Relaxed structures: In0.25Al0.1875Ga0.5625As/Al0.875Ga0.125As on GaAs(001)

Each layer is strained to the substrate's lattice, and an alloy is one quasirandom cell.

A superlattice of the two layers (Al26As48Ga15In7), relaxed in r2SCAN:
96
Lattice="7.9917 0 0 0 7.9917 0 0 0 34.6324" pbc="T T T"
Ga 7.975 4.019 0.714
Ga 4.02 4.019 0.755
In 4.028 7.976 0.769
In 7.964 7.975 0.756
As 1.979 4.085 2.117
As 6.023 4 2.209
As 1.995 7.888 2.333
As 6.001 0.006 2.439
In 1.971 2.052 3.725
Al 6.021 2.058 3.733
Ga 1.974 5.927 3.728
Al 6.015 5.94 3.727
As 3.995 5.878 5.099
As 4.091 2.104 5.184
As 7.989 5.971 5.197
As 7.899 2 5.284
Ga 4.005 4.012 6.648
In 4.008 7.966 6.644
Ga 7.981 4.006 6.654
Ga 7.981 7.964 6.669
As 1.998 3.996 8.048
As 5.992 4.002 8.064
As 1.913 7.989 8.176
As 6.083 7.98 8.198
Ga 1.981 2.046 9.531
Al 6.01 2.044 9.529
Ga 1.98 5.944 9.527
Ga 6.007 5.94 9.523
As 3.999 2.089 10.924
As 4.006 5.909 10.905
As 7.978 5.888 10.94
As 7.987 2.109 10.961
Ga 4.009 4.013 12.432
In 4.017 7.983 12.45
Ga 7.977 4.013 12.474
In 7.965 7.981 12.455
As 2.007 4.082 13.845
As 5.983 3.998 13.925
As 1.998 7.895 14.028
As 5.988 0.009 14.122
In 1.998 2.043 15.445
Al 5.989 2.047 15.438
Ga 2.003 5.942 15.434
Al 5.991 5.954 15.425
As 4.001 5.967 16.863
As 7.987 5.963 16.855
As 4.093 2.018 16.957
As 7.888 2.021 16.953
Ga 4.012 4.015 18.342
Al 7.977 4.015 18.334
Al 4.01 7.97 18.296
Al 7.975 7.968 18.285
As 1.994 3.999 19.731
As 1.995 7.988 19.694
As 5.995 7.967 19.73
As 6 4.018 19.768
Al 1.999 1.99 21.128
Al 5.993 1.99 21.135
Al 1.999 6.001 21.135
Al 5.992 6.002 21.176
As 0.001 1.997 22.55
As 3.994 1.995 22.551
As 0.01 5.997 22.565
As 3.985 5.998 22.567
Al 0.004 0.004 23.972
Al 3.992 0.004 23.973
Al 0.004 3.995 23.971
Al 3.992 3.995 23.972
As 1.998 0.004 25.385
As 5.994 0.007 25.378
As 1.997 3.995 25.392
As 5.994 3.993 25.385
Al 1.997 1.995 26.8
Al 5.995 1.996 26.803
Al 1.996 6 26.797
Ga 5.994 6 26.799
As 0.002 1.987 28.213
As 3.994 1.985 28.209
As 0.004 6.008 28.219
As 3.992 6.011 28.215
Al 0.003 3.994 29.602
Ga 3.994 3.995 29.602
Al 0.002 0.006 29.655
Al 3.996 0.007 29.652
As 1.997 3.996 31.017
As 5.996 3.987 31
As 2.002 0.005 31.086
As 5.992 0.013 31.073
Al 5.989 5.963 32.424
Al 2.005 2.033 32.474
Al 5.989 2.034 32.467
Al 2.006 5.964 32.464
As 4.019 5.906 33.847
As 7.972 5.911 33.824
As 4.001 2.091 33.888
As 7.99 2.085 33.866
